Relaxed point defects in MgAlScO4 (C2/m)

Each is one defect in a periodic cell, named by the atoms that it adds and removes. Nearby atoms may have rearranged, and its site needn't be the most stable one. Unless it was free, the lattice is the bulk crystal's, which may come from another functional.

One O vacancy (Al12Mg12O47Sc12, charge +2), loosely relaxed in r2SCAN:
83
Lattice="0 -9.7004 0 7.6629 -4.8502 5.6528 -1.1921 0 11.2307" pbc="T T T"
O 0.764 -8.11 0.992
O 0.749 -4.849 0.98
O 0.767 -1.589 0.994
Mg 0.711 -9.7 2.004
Mg 1.023 -6.477 2.009
Mg 1.025 -3.222 2.009
O 0.788 -9.701 3.922
O 0.653 -6.468 3.97
O 0.653 -3.235 3.969
Sc 3.541 -6.473 4.194
Sc 3.54 -3.23 4.195
Sc 3.67 -9.702 4.452
Al 0.675 -8.086 4.856
Al 0.625 -4.851 4.868
Al 0.675 -1.618 4.857
O 2.464 -4.852 5.111
O 2.501 -11.316 5.156
O 2.501 -8.088 5.155
O 4.573 -6.483 6.138
O 4.572 -3.218 6.139
O 4.62 -9.7 6.216
Al 6.384 -12.915 6.389
Al 6.474 -9.701 6.437
Al 6.385 -6.488 6.389
O 0.153 -8.071 6.587
O 0.089 -4.85 6.608
O 0.153 -1.629 6.587
Sc 3.467 -4.852 7.021
Sc 3.462 -11.34 7.112
Sc 3.462 -8.063 7.112
O 6.472 -11.329 7.311
O 6.474 -8.073 7.311
O 6.403 -4.852 7.301
Mg 0.408 -9.701 7.643
Mg 0.413 -6.466 7.633
Mg 0.413 -3.235 7.634
O 2.354 -9.701 7.832
O 2.343 -6.462 7.801
O 2.343 -3.24 7.799
O 4.055 -4.851 9.042
O 4.094 -11.338 9.103
O 4.096 -8.064 9.102
Mg 6.047 -11.334 9.259
Mg 6.048 -8.07 9.258
Mg 5.945 -4.852 9.253
O 0.057 -9.7 9.615
O 0.023 -6.475 9.58
O 0.023 -3.225 9.581
Sc 2.951 -9.7 9.829
Sc 2.934 -6.444 9.789
Sc 2.932 -3.259 9.787
O 6.386 -12.976 10.263
O 6.313 -9.702 10.283
O 6.388 -6.429 10.262
Al 0.056 -8.084 10.494
Al 0.028 -4.851 10.471
Al 0.057 -1.617 10.495
O 1.855 -4.852 10.722
O 1.905 -11.331 10.8
O 1.903 -8.072 10.8
O 4.053 -6.368 11.717
O 4.05 -3.331 11.72
O 3.946 -9.699 11.8
Al 5.895 -12.973 12.004
Al 5.82 -9.701 12.013
Al 5.896 -6.429 12.004
Sc 3.134 -11.478 12.574
Sc 3.137 -7.917 12.572
Sc 2.816 -4.856 12.659
O 5.755 -11.345 12.888
O 5.756 -8.058 12.888
O 5.921 -4.851 12.945
O 1.791 -6.506 13.387
O 1.795 -3.198 13.385
O 3.424 -11.21 14.614
O 3.423 -8.195 14.613
O 3.488 -4.85 14.67
Mg 5.414 -11.311 14.868
Mg 5.412 -8.092 14.867
Mg 5.437 -4.852 14.877
O 5.72 -12.925 15.908
O 5.71 -9.701 15.913
O 5.722 -6.479 15.909

One O vacancy (Al12Mg12O47Sc12, charge +1, atomic moments summing to 0.4 μB), loosely relaxed in r2SCAN:
83
Lattice="0 -9.7004 0 7.6629 -4.8502 5.6528 -1.1921 0 11.2307" pbc="T T T"
O 0.752 -8.089 0.976
O 0.744 -4.85 0.976
O 0.751 -1.612 0.977
Mg 0.953 -9.7 2.006
Mg 1.015 -6.47 2.013
Mg 1.015 -3.23 2.013
O 0.674 -9.701 3.955
O 0.619 -6.465 3.966
O 0.619 -3.236 3.966
Sc 3.571 -6.469 4.203
Sc 3.572 -3.233 4.202
Sc 3.613 -9.701 4.33
Al 0.645 -8.08 4.862
Al 0.628 -4.851 4.866
Al 0.646 -1.621 4.863
O 2.48 -11.323 5.132
O 2.479 -8.081 5.132
O 2.468 -4.852 5.106
O 4.593 -6.469 6.149
O 4.591 -3.231 6.149
O 4.596 -9.702 6.162
Al 6.424 -12.933 6.403
Al 6.446 -9.702 6.418
Al 6.425 -6.471 6.403
O 0.14 -8.075 6.593
O 0.119 -4.85 6.601
O 0.14 -1.626 6.594
Sc 3.474 -4.851 7.039
Sc 3.475 -11.332 7.086
Sc 3.476 -8.07 7.086
O 6.458 -11.321 7.305
O 6.458 -8.083 7.305
O 6.464 -4.851 7.303
Mg 0.41 -9.7 7.633
Mg 0.417 -6.465 7.632
Mg 0.417 -3.236 7.632
O 2.356 -9.701 7.817
O 2.355 -6.464 7.809
O 2.355 -3.239 7.809
O 4.105 -11.323 9.083
O 4.106 -8.079 9.083
O 4.103 -4.851 9.051
Mg 6.031 -4.852 9.245
Mg 6.053 -11.324 9.257
Mg 6.054 -8.08 9.257
O 0.036 -9.7 9.596
O 0.013 -6.468 9.575
O 0.013 -3.234 9.575
Sc 2.962 -9.701 9.821
Sc 2.979 -6.454 9.802
Sc 2.98 -3.248 9.802
O 6.345 -12.952 10.283
O 6.312 -9.703 10.292
O 6.346 -6.453 10.283
Al 0.048 -8.079 10.477
Al 0.034 -4.851 10.471
Al 0.047 -1.622 10.477
O 1.87 -4.851 10.716
O 1.888 -11.332 10.753
O 1.888 -8.07 10.753
O 3.963 -9.701 11.789
O 4.01 -6.432 11.76
O 4.01 -3.268 11.759
Al 5.857 -12.951 12.016
Al 5.823 -9.701 12.02
Al 5.858 -6.451 12.017
Sc 2.997 -11.394 12.627
Sc 2.997 -8.008 12.627
Sc 2.837 -4.851 12.669
O 5.803 -11.327 12.905
O 5.802 -8.076 12.905
O 5.885 -4.851 12.93
O 1.772 -6.484 13.412
O 1.772 -3.218 13.412
O 3.468 -11.256 14.648
O 3.467 -8.146 14.649
O 3.505 -4.851 14.676
Mg 5.436 -11.313 14.869
Mg 5.436 -8.09 14.869
Mg 5.45 -4.851 14.873
O 5.722 -12.929 15.904
O 5.719 -9.702 15.91
O 5.723 -6.474 15.904

One Mg vacancy (Al12Mg11O48Sc12, charge -1, atomic moments summing to 0.9 μB), loosely relaxed in r2SCAN:
83
Lattice="0 -9.7004 0 7.6629 -4.8502 5.6528 -1.1921 0 11.2307" pbc="T T T"
O 0.688 -8.068 0.925
O 0.686 -1.642 0.931
O 0.743 -4.853 0.993
Mg 0.995 -6.513 2.014
Mg 0.992 -3.189 2.014
O 2.94 -6.466 2.197
O 2.937 -3.242 2.195
O 0.608 -6.457 3.975
O 0.608 -3.244 3.977
O 0.635 -9.698 4.121
Sc 3.419 -9.696 4.224
Sc 3.599 -6.466 4.217
Sc 3.59 -3.236 4.215
Al 0.634 -8.078 4.88
Al 0.665 -4.851 4.877
Al 0.633 -1.62 4.878
O 2.465 -11.361 5.14
O 2.466 -8.039 5.144
O 2.504 -4.851 5.12
O 4.574 -9.705 6.146
O 4.606 -6.536 6.106
O 4.599 -3.163 6.107
Al 6.459 -12.951 6.402
Al 6.417 -9.702 6.41
Al 6.474 -6.455 6.399
O 0.147 -8.048 6.619
O 0.147 -4.848 6.599
O 0.147 -1.648 6.619
Sc 3.487 -11.321 7.056
Sc 3.497 -8.08 7.057
Sc 3.705 -4.852 7.087
O 6.196 -4.852 7.242
O 6.442 -11.315 7.31
O 6.433 -8.095 7.312
Mg 0.409 -9.698 7.614
Mg 0.472 -6.444 7.647
Mg 0.469 -3.253 7.648
O 2.352 -9.699 7.812
O 2.424 -6.428 7.823
O 2.421 -3.275 7.822
O 4.126 -11.307 9.072
O 4.127 -8.094 9.076
O 4.191 -4.85 9.131
Mg 6.221 -4.85 9.225
Mg 6.069 -11.311 9.261
Mg 6.071 -8.092 9.262
O -0.004 -9.696 9.568
O 0.006 -6.463 9.577
O 0.006 -3.236 9.577
Sc 2.999 -9.7 9.813
Sc 3.043 -6.453 9.819
Sc 3.039 -3.247 9.816
O 6.322 -12.919 10.302
O 6.319 -9.702 10.307
O 6.323 -6.483 10.302
Al 0.047 -8.092 10.478
Al 0.036 -4.848 10.488
Al 0.033 -1.606 10.485
O 1.877 -11.322 10.699
O 1.882 -8.078 10.705
O 1.883 -4.851 10.712
O 3.973 -9.704 11.776
O 4.001 -6.458 11.79
O 3.998 -3.238 11.79
Al 5.838 -12.921 12.028
Al 5.821 -9.701 12.029
Al 5.84 -6.477 12.029
Sc 2.83 -11.349 12.632
Sc 2.846 -8.055 12.643
Sc 2.849 -4.851 12.67
O 5.846 -11.306 12.924
O 5.841 -8.095 12.923
O 5.884 -4.848 12.906
O 1.756 -9.701 13.402
O 3.456 -11.258 14.65
O 3.459 -8.138 14.661
O 3.516 -4.847 14.663
Mg 5.419 -11.292 14.861
Mg 5.419 -8.1 14.864
Mg 5.461 -4.846 14.851
O 5.681 -12.918 15.871
O 5.727 -9.699 15.916
O 5.687 -6.471 15.861

One Sc vacancy (Al12Mg12O48Sc11, charge -2, atomic moments summing to 0.8 μB), loosely relaxed in r2SCAN:
83
Lattice="0 -9.7004 0 7.6629 -4.8502 5.6528 -1.1921 0 11.2307" pbc="T T T"
O 0.781 -8.119 0.971
O 0.754 -4.85 0.974
O 0.777 -1.583 0.974
Mg 0.989 -6.481 2.004
Mg 0.988 -3.22 2.005
Mg 1.008 -9.701 2.076
O 2.918 -6.465 2.169
O 2.916 -3.234 2.169
O 0.56 -6.458 3.945
O 0.56 -3.241 3.946
O 0.588 -9.699 4.001
Sc 3.579 -6.541 4.199
Sc 3.568 -3.166 4.202
Al 0.647 -4.85 4.843
Al 0.66 -8.07 4.883
Al 0.659 -1.627 4.883
O 2.464 -4.85 5.093
O 2.409 -7.899 5.209
O 2.407 -1.802 5.208
O 4.613 -6.457 6.17
O 4.611 -3.241 6.168
Al 6.429 -12.945 6.415
O 4.66 -9.701 6.447
Al 6.434 -9.7 6.443
Al 6.433 -6.455 6.415
O 0.105 -8.086 6.609
O 0.15 -4.85 6.575
O 0.106 -1.609 6.609
Sc 3.448 -11.272 6.963
Sc 3.45 -8.129 6.962
Sc 3.434 -4.851 7.037
O 6.543 -11.356 7.314
O 6.542 -8.046 7.315
O 6.495 -4.849 7.324
Mg 0.39 -9.698 7.635
Mg 0.416 -6.464 7.623
Mg 0.414 -3.234 7.622
O 2.316 -9.7 7.821
O 2.343 -6.447 7.836
O 2.341 -3.254 7.835
O 4.136 -4.849 9.048
O 4.122 -11.325 9.059
O 4.123 -8.075 9.061
Mg 6.057 -11.321 9.245
Mg 6.058 -8.08 9.245
Mg 6.067 -4.849 9.27
O -0.011 -9.697 9.575
O -0.019 -6.461 9.578
O -0.017 -3.235 9.578
Sc 3.035 -9.698 9.791
Sc 3.027 -6.472 9.795
Sc 3.025 -3.227 9.793
O 6.315 -12.93 10.302
O 6.313 -9.701 10.286
O 6.317 -6.47 10.301
Al 0.057 -8.09 10.471
Al 0.05 -4.848 10.479
Al 0.053 -1.606 10.473
O 1.88 -11.318 10.687
O 1.883 -8.081 10.687
O 1.876 -4.85 10.702
O 4.013 -9.7 11.756
O 4.005 -6.444 11.763
O 4.003 -3.253 11.761
Al 5.826 -12.933 12.032
Al 5.832 -9.7 12.013
Al 5.827 -6.465 12.032
Sc 2.919 -11.346 12.686
Sc 2.929 -8.055 12.7
Sc 2.849 -4.85 12.7
O 5.879 -11.305 12.916
O 5.883 -8.094 12.914
O 5.853 -4.849 12.938
O 1.768 -9.704 13.277
O 3.579 -11.462 14.556
O 3.585 -7.93 14.557
O 3.498 -4.845 14.675
Mg 5.46 -11.297 14.885
Mg 5.461 -8.096 14.885
Mg 5.423 -4.848 14.882
O 5.738 -12.932 15.922
O 5.714 -9.697 15.938
O 5.743 -6.462 15.921

One Al vacancy (Al11Mg12O48Sc12, charge -3), loosely relaxed in r2SCAN:
83
Lattice="0 -9.7004 0 7.6629 -4.8502 5.6528 -1.1921 0 11.2307" pbc="T T T"
O 0.732 -8.126 1.006
O 0.735 -1.578 1.005
O 0.528 -4.855 1.174
Mg 1.146 -9.702 2.049
Mg 1.019 -6.465 1.967
Mg 1.016 -3.241 1.966
O 2.953 -6.489 2.192
O 2.952 -3.218 2.191
O 3.081 -9.702 2.293
O 0.58 -9.703 3.936
O 0.619 -6.501 3.952
O 0.623 -3.205 3.954
Sc 3.613 -6.475 4.191
Sc 3.609 -3.231 4.19
Sc 4.076 -9.703 4.279
Al 0.708 -8.111 4.833
Al 0.649 -4.853 4.798
Al 0.71 -1.594 4.833
O 2.547 -11.276 5.069
O 2.545 -8.13 5.068
O 2.468 -4.855 5.058
O 4.543 -3.255 6.148
O 4.544 -6.453 6.15
Al 6.384 -12.966 6.428
O 4.553 -9.7 6.361
Al 6.385 -6.442 6.429
Al 6.452 -9.704 6.454
O 0.185 -8.107 6.542
O 0.164 -4.852 6.527
O 0.184 -1.596 6.542
Sc 3.46 -11.323 7.086
Sc 3.451 -8.083 7.084
Sc 3.469 -4.853 7.059
O 6.345 -11.404 7.321
O 6.354 -8.004 7.322
O 6.383 -4.854 7.32
Mg 0.406 -6.475 7.591
Mg 0.409 -3.229 7.59
Mg 0.383 -9.703 7.656
O 2.339 -6.456 7.786
O 2.342 -3.249 7.785
O 2.313 -9.705 7.858
O 4.087 -4.853 9.043
O 4.071 -11.33 9.1
O 4.069 -8.076 9.097
Mg 6.021 -11.346 9.247
Mg 6.018 -8.061 9.246
Mg 6.028 -4.854 9.257
O -0.013 -6.742 9.412
O -0.012 -2.962 9.411
O -0.004 -9.702 9.609
Sc 2.984 -9.703 9.847
Sc 2.847 -6.432 9.835
Sc 2.849 -3.273 9.835
O 6.334 -9.703 10.239
O 6.316 -12.945 10.285
O 6.317 -6.464 10.284
Al 0.032 -8.106 10.49
Al 0.033 -1.598 10.49
O 1.879 -11.287 10.795
O 1.878 -8.119 10.796
O 2.051 -4.852 10.783
O 4.038 -9.702 11.762
O 4.027 -6.474 11.791
O 4.026 -3.23 11.793
Al 5.85 -12.935 12.009
Al 5.864 -9.703 11.986
Al 5.851 -6.471 12.009
Sc 2.854 -4.853 12.63
Sc 2.928 -11.329 12.687
Sc 2.93 -8.076 12.687
O 5.901 -11.309 12.873
O 5.899 -8.097 12.872
O 5.909 -4.853 12.929
O 3.629 -11.434 14.634
O 3.632 -7.972 14.634
O 3.518 -4.852 14.674
Mg 5.647 -11.318 14.922
Mg 5.649 -8.091 14.921
Mg 5.448 -4.855 14.884
O 5.212 -9.705 15.899
O 5.675 -12.978 15.96
O 5.675 -6.432 15.962

One Al vacancy (Al11Mg12O48Sc12, charge -2, atomic moments summing to 0.9 μB), loosely relaxed in r2SCAN:
83
Lattice="0 -9.7004 0 7.6629 -4.8502 5.6528 -1.1921 0 11.2307" pbc="T T T"
O 0.734 -8.129 1.006
O 0.734 -1.575 1.004
O 0.575 -4.846 1.111
Mg 1.03 -6.478 1.971
Mg 1.036 -3.222 1.974
Mg 1.147 -9.702 2.055
O 2.961 -6.475 2.195
O 2.965 -3.229 2.196
O 3.08 -9.704 2.287
O 0.573 -9.703 3.935
O 0.631 -6.487 3.949
O 0.633 -3.215 3.949
Sc 3.605 -6.482 4.205
Sc 3.608 -3.225 4.207
Sc 4.049 -9.703 4.267
Al 0.694 -8.108 4.827
Al 0.653 -4.851 4.814
Al 0.697 -1.597 4.829
O 2.538 -11.274 5.067
O 2.535 -8.133 5.065
O 2.477 -4.853 5.086
O 4.557 -6.479 6.168
O 4.556 -3.228 6.169
Al 6.398 -12.958 6.431
O 4.549 -9.701 6.353
Al 6.434 -9.706 6.422
Al 6.397 -6.452 6.432
O 0.177 -8.104 6.541
O 0.152 -4.849 6.537
O 0.177 -1.598 6.543
Sc 3.425 -11.315 7.072
Sc 3.417 -8.091 7.068
Sc 3.492 -4.853 7.068
O 6.407 -11.366 7.317
O 6.407 -8.044 7.32
O 6.37 -4.855 7.321
Mg 0.403 -6.473 7.59
Mg 0.408 -3.229 7.59
Mg 0.373 -9.701 7.651
O 2.338 -6.45 7.784
O 2.342 -3.254 7.791
O 2.302 -9.704 7.859
O 4.074 -11.329 9.085
O 4.064 -8.071 9.084
O 4.062 -4.856 9.088
Mg 6.024 -11.337 9.244
Mg 6.015 -8.069 9.245
Mg 6.023 -4.855 9.264
O -0.001 -6.732 9.424
O -0.006 -2.981 9.427
O -0.008 -9.707 9.606
Sc 2.987 -9.704 9.847
Sc 2.843 -6.475 9.814
Sc 2.864 -3.23 9.818
O 6.333 -9.702 10.243
O 6.318 -12.937 10.277
O 6.319 -6.472 10.279
Al 0.032 -8.113 10.489
Al 0.037 -1.595 10.492
O 1.879 -11.288 10.792
O 1.876 -8.125 10.793
O 2 -4.847 10.805
O 4.034 -9.7 11.757
O 4.01 -6.463 11.769
O 4.015 -3.24 11.773
Al 5.847 -12.934 12.002
Al 5.859 -9.701 11.988
Al 5.845 -6.469 12.002
Sc 2.938 -11.327 12.69
Sc 2.932 -8.078 12.689
Sc 2.9 -4.851 12.689
O 5.883 -11.313 12.873
O 5.882 -8.088 12.876
O 5.891 -4.852 12.923
O 3.621 -11.433 14.64
O 3.619 -7.974 14.64
O 3.523 -4.856 14.693
Mg 5.64 -11.323 14.912
Mg 5.631 -8.092 14.911
Mg 5.459 -4.856 14.888
O 5.233 -9.708 15.886
O 5.681 -12.974 15.96
O 5.681 -6.443 15.958

One interstitial O atom (Al12Mg12O49Sc12, charge -2), loosely relaxed in r2SCAN:
85
Lattice="0 -9.7004 0 7.6629 -4.8502 5.6528 -1.1921 0 11.2307" pbc="T T T"
O 0.619 -4.872 0.715
O 0.745 -8.183 1.062
O 0.748 -1.557 1.064
Mg 0.984 -6.458 1.934
Mg 0.984 -3.284 1.933
Mg 1.208 -9.72 2.138
O 2.928 -6.455 2.184
O 2.93 -3.288 2.182
O 3.112 -9.72 2.348
O 0.639 -6.489 3.935
O 0.638 -3.255 3.934
O 0.565 -9.722 3.978
Sc 3.572 -6.493 4.214
Sc 3.569 -3.252 4.213
Sc 3.985 -9.72 4.344
O 6.101 -9.723 4.772
Al 0.679 -4.872 4.804
Al 0.669 -8.106 4.871
Al 0.669 -1.638 4.871
O 2.508 -11.296 5.089
O 2.509 -8.151 5.089
O 2.501 -4.873 5.096
O 4.581 -6.565 6.172
O 4.58 -3.173 6.171
Al 6.417 -12.935 6.415
Al 6.416 -6.506 6.414
O 4.452 -9.72 6.547
Al 6.302 -9.721 6.492
O 0.148 -4.87 6.464
O 0.208 -8.079 6.614
O 0.205 -1.661 6.615
Sc 3.283 -11.344 7.104
Sc 3.282 -8.097 7.103
Sc 3.568 -4.87 7.107
O 6.516 -8.1 7.349
O 6.305 -4.872 7.269
O 6.515 -11.341 7.351
Mg 0.357 -9.72 7.674
Mg 0.318 -6.372 7.729
Mg 0.319 -3.369 7.727
O 2.314 -6.405 7.804
O 2.313 -3.335 7.803
O 2.26 -9.721 7.972
O -0.791 -4.876 8.827
O 4.072 -11.405 9.084
O 4.074 -8.032 9.083
O 4.071 -4.87 9.12
Mg 6.014 -11.364 9.264
Mg 6.017 -8.08 9.265
Mg 6.034 -4.871 9.254
O -0.034 -9.721 9.642
O 0.445 -6.678 9.76
Sc 2.829 -6.513 9.846
Sc 2.829 -3.228 9.845
O 0.437 -3.062 9.759
Sc 3.14 -9.717 9.914
O 6.266 -9.723 10.242
O 6.351 -12.961 10.299
O 6.353 -6.483 10.299
Al 0.222 -4.869 10.308
Al 0.13 -8.186 10.591
Al 0.129 -1.554 10.592
O 1.95 -4.869 10.82
O 1.966 -11.167 10.888
O 1.964 -8.276 10.893
O 4.006 -6.459 11.768
O 4.003 -3.283 11.765
O 4.091 -9.721 11.856
Al 5.832 -12.973 12.008
Al 5.836 -6.47 12.01
Al 5.917 -9.723 12.052
Sc 2.965 -11.339 12.722
Sc 2.969 -8.101 12.722
Sc 2.932 -4.872 12.705
O 5.854 -11.413 12.864
O 5.856 -8.033 12.865
O 5.904 -4.87 12.94
O 3.568 -11.477 14.669
O 3.573 -7.966 14.669
O 3.559 -4.872 14.725
Mg 5.509 -11.207 14.862
Mg 5.515 -8.237 14.865
Mg 5.505 -4.87 14.94
O 5.8 -12.863 15.933
O 5.801 -6.577 15.933

One interstitial O atom (Al12Mg12O49Sc12, charge -1, atomic moments summing to 0.9 μB), loosely relaxed in r2SCAN:
85
Lattice="0 -9.7004 0 7.6629 -4.8502 5.6528 -1.1921 0 11.2307" pbc="T T T"
O 0.635 -4.87 0.745
O 0.733 -8.183 1.062
O 0.732 -1.559 1.062
Mg 0.979 -6.464 1.946
Mg 0.979 -3.279 1.947
Mg 1.181 -9.721 2.136
O 2.926 -6.447 2.171
O 2.927 -3.296 2.171
O 3.086 -9.722 2.327
O 4.735 -4.873 3.497
O 0.651 -6.488 3.939
O 0.65 -3.254 3.939
O 0.553 -9.721 3.978
Sc 3.547 -6.492 4.211
Sc 3.549 -3.252 4.211
Sc 3.975 -9.722 4.336
O 6.14 -9.724 4.748
Al 0.678 -4.871 4.81
Al 0.668 -8.106 4.869
Al 0.668 -1.636 4.868
O 2.504 -11.292 5.089
O 2.503 -8.153 5.09
O 2.501 -4.872 5.119
O 4.57 -6.568 6.169
O 4.57 -3.174 6.17
Al 6.401 -12.941 6.427
Al 6.4 -6.504 6.426
O 4.46 -9.721 6.509
Al 6.306 -9.722 6.483
O 0.152 -4.869 6.475
O 0.206 -8.081 6.615
O 0.206 -1.654 6.613
Sc 3.297 -11.337 7.091
Sc 3.296 -8.105 7.09
Sc 3.593 -4.871 7.096
O 6.512 -11.339 7.343
O 6.511 -8.105 7.343
O 6.29 -4.873 7.281
Mg 0.357 -9.719 7.675
Mg 0.373 -6.393 7.687
Mg 0.373 -3.342 7.679
O 2.339 -6.411 7.838
O 2.339 -3.332 7.836
O 2.26 -9.721 7.958
O -0.674 -4.843 8.886
O 4.09 -11.382 9.079
O 4.089 -8.06 9.08
O 4.117 -4.872 9.127
Mg 6.031 -11.356 9.26
Mg 6.03 -8.087 9.259
Mg 6.074 -4.871 9.276
O -0.051 -9.722 9.634
O 0.308 -6.656 9.736
O 0.328 -3.085 9.738
Sc 2.946 -6.505 9.847
Sc 2.954 -3.241 9.845
Sc 3.102 -9.721 9.891
O 6.288 -9.722 10.242
O 6.352 -12.943 10.314
O 6.352 -6.499 10.311
Al 0.274 -4.878 10.394
Al 0.076 -8.191 10.584
Al 0.073 -1.549 10.585
O 1.919 -11.228 10.832
O 1.922 -8.222 10.835
O 1.99 -4.872 10.798
O 4.064 -9.721 11.835
O 4.023 -6.482 11.785
O 4.025 -3.255 11.789
Al 5.855 -12.951 12.034
Al 5.899 -9.719 12.023
Al 5.852 -6.484 12.029
Sc 2.916 -11.344 12.712
Sc 2.918 -8.1 12.709
Sc 2.957 -4.872 12.719
O 5.894 -11.369 12.914
O 5.886 -8.066 12.901
O 5.899 -4.869 12.943
O 3.549 -11.472 14.654
O 3.547 -7.971 14.654
Mg 5.481 -11.249 14.885
Mg 5.473 -8.197 14.876
Mg 5.483 -4.874 14.934
O 5.773 -12.89 15.944
O 5.777 -6.562 15.942

One interstitial Mg atom (Al12Mg13O48Sc12, charge +2), loosely relaxed in r2SCAN:
85
Lattice="0 -9.7004 0 7.6629 -4.8502 5.6528 -1.1921 0 11.2307" pbc="T T T"
O 0.877 -7.957 0.919
O 0.875 -4.976 0.92
O 0.817 -1.617 0.986
Mg 1.059 -9.65 1.977
Mg 1.06 -3.285 1.978
Mg 0.843 -6.467 2.21
O 4.681 -11.32 3.452
O 4.729 -8.075 3.529
O 4.73 -4.861 3.53
O 0.623 -9.691 3.954
O 0.624 -3.246 3.954
O 0.609 -6.468 4.083
Sc 3.564 -9.713 4.22
Sc 3.573 -6.467 4.236
Sc 3.562 -3.226 4.221
Al 0.627 -1.618 4.837
Al 0.634 -8.103 4.913
Al 0.633 -4.834 4.913
O 2.453 -11.32 5.128
O 2.471 -8.092 5.133
O 2.47 -4.848 5.134
O 4.601 -9.72 6.159
O 4.631 -6.468 6.195
O 4.599 -3.215 6.16
Al 6.402 -12.916 6.397
Al 6.404 -9.721 6.397
Al 6.47 -6.468 6.425
O 0.129 -8.118 6.642
O 0.129 -4.818 6.642
O 0.077 -1.617 6.573
Sc 3.472 -8.098 7.032
Sc 3.472 -4.84 7.032
Sc 3.476 -11.318 7.069
O 6.571 -8.129 7.273
O 6.57 -4.807 7.273
O 6.491 -11.319 7.35
Mg 0.464 -9.735 7.613
Mg 0.464 -3.2 7.613
Mg 0.434 -6.468 7.651
O 2.371 -9.708 7.821
O 2.387 -6.469 7.817
O 2.372 -3.229 7.82
O 4.188 -8.129 9.017
O 4.188 -4.806 9.017
O 4.108 -11.318 9.07
Mg 6.129 -8.113 9.225
Mg 6.129 -4.824 9.225
Mg 6.012 -11.319 9.32
O -0.019 -9.739 9.52
O -0.02 -3.198 9.52
O -0.006 -6.469 9.625
Sc 3.25 -6.468 9.709
Sc 3.013 -9.702 9.817
Sc 3.014 -3.233 9.817
O 6.341 -12.942 10.315
O 6.342 -9.696 10.315
O 6.299 -6.469 10.25
Al -0.041 -8.17 10.367
Al -0.041 -4.768 10.367
Al 0.045 -1.618 10.47
O 1.87 -11.319 10.683
O 1.878 -8.029 10.663
O 1.878 -4.906 10.661
Mg 1.191 -6.467 11.61
O 3.962 -6.466 11.738
O 4.009 -9.766 11.756
O 4.009 -3.167 11.757
Al 5.845 -12.915 12.036
Al 5.845 -9.722 12.036
Al 5.814 -6.468 11.988
Sc 2.806 -11.317 12.659
Sc 3.165 -8.168 12.774
Sc 3.166 -4.769 12.776
O 5.709 -8.083 12.902
O 5.709 -4.854 12.903
O 5.898 -11.318 12.951
O 1.812 -9.643 13.423
O 1.776 -6.468 13.417
O 1.813 -3.292 13.422
Mg 5.421 -11.32 14.872
Mg 5.471 -8.053 14.888
Mg 5.472 -4.885 14.889
O 5.732 -12.954 15.909
O 5.732 -9.685 15.908
O 5.757 -6.47 15.941

One interstitial Mg atom (Al12Mg13O48Sc12, charge +1, atomic moments summing to 0.8 μB), loosely relaxed in r2SCAN:
85
Lattice="0 -9.7004 0 7.6629 -4.8502 5.6528 -1.1921 0 11.2307" pbc="T T T"
O 0.872 -7.954 0.914
O 0.872 -4.982 0.915
O 0.807 -1.616 0.988
Mg 1.066 -9.649 1.975
Mg 1.059 -3.286 1.976
Mg 0.851 -6.47 2.223
O 2.921 -6.487 2.2
O 4.745 -8.088 3.555
O 4.74 -4.841 3.569
O 0.615 -9.693 3.945
O 0.611 -3.246 3.945
O 0.592 -6.469 4.092
Sc 3.574 -9.711 4.214
Sc 3.602 -6.468 4.224
Sc 3.582 -3.227 4.211
Al 0.636 -1.619 4.828
Al 0.639 -8.108 4.91
Al 0.638 -4.83 4.909
O 2.446 -11.322 5.125
O 2.461 -8.106 5.137
O 2.462 -4.839 5.13
O 4.607 -9.721 6.171
O 4.645 -6.464 6.221
O 4.608 -3.21 6.176
Al 6.402 -12.914 6.404
Al 6.402 -9.722 6.404
Al 6.47 -6.466 6.428
O 0.125 -8.11 6.638
O 0.126 -4.825 6.637
O 0.083 -1.618 6.564
Sc 3.468 -8.092 7.03
Sc 3.464 -4.84 7.031
Sc 3.456 -11.32 7.069
O 6.575 -8.13 7.275
O 6.578 -4.804 7.276
O 6.502 -11.318 7.356
Mg 0.449 -9.732 7.605
Mg 0.451 -3.204 7.606
Mg 0.432 -6.467 7.653
O 2.351 -9.707 7.819
O 2.374 -6.469 7.814
O 2.352 -3.234 7.813
O 4.192 -8.132 9.025
O 4.193 -4.804 9.024
O 4.112 -11.311 9.068
Mg 6.127 -8.116 9.226
Mg 6.128 -4.823 9.226
Mg 6.01 -11.319 9.321
O -0.026 -9.743 9.516
O -0.026 -3.19 9.517
O -0.02 -6.469 9.625
Sc 3.248 -6.469 9.709
Sc 3.017 -9.705 9.814
Sc 3.015 -3.236 9.819
O 6.31 -6.469 10.242
O 6.348 -12.943 10.316
O 6.345 -9.697 10.318
Al -0.042 -8.175 10.363
Al -0.041 -4.761 10.361
Al 0.048 -1.616 10.476
O 1.86 -8.029 10.644
O 1.856 -4.913 10.636
O 1.864 -11.319 10.686
Mg 1.206 -6.467 11.615
O 4.02 -9.757 11.748
O 4 -6.474 11.71
O 4.027 -3.161 11.74
Al 5.841 -12.919 12.037
Al 5.841 -9.718 12.038
Al 5.824 -6.469 11.981
Sc 2.825 -11.324 12.666
Sc 3.146 -8.149 12.784
Sc 3.137 -4.786 12.776
O 5.732 -8.08 12.91
O 5.734 -4.859 12.906
O 5.9 -11.317 12.952
O 1.807 -9.655 13.409
O 1.794 -3.28 13.417
O 3.508 -11.313 14.689
Mg 5.429 -11.319 14.873
Mg 5.472 -8.054 14.893
Mg 5.466 -4.88 14.889
O 5.734 -12.951 15.914
O 5.735 -9.686 15.914
O 5.763 -6.466 15.942
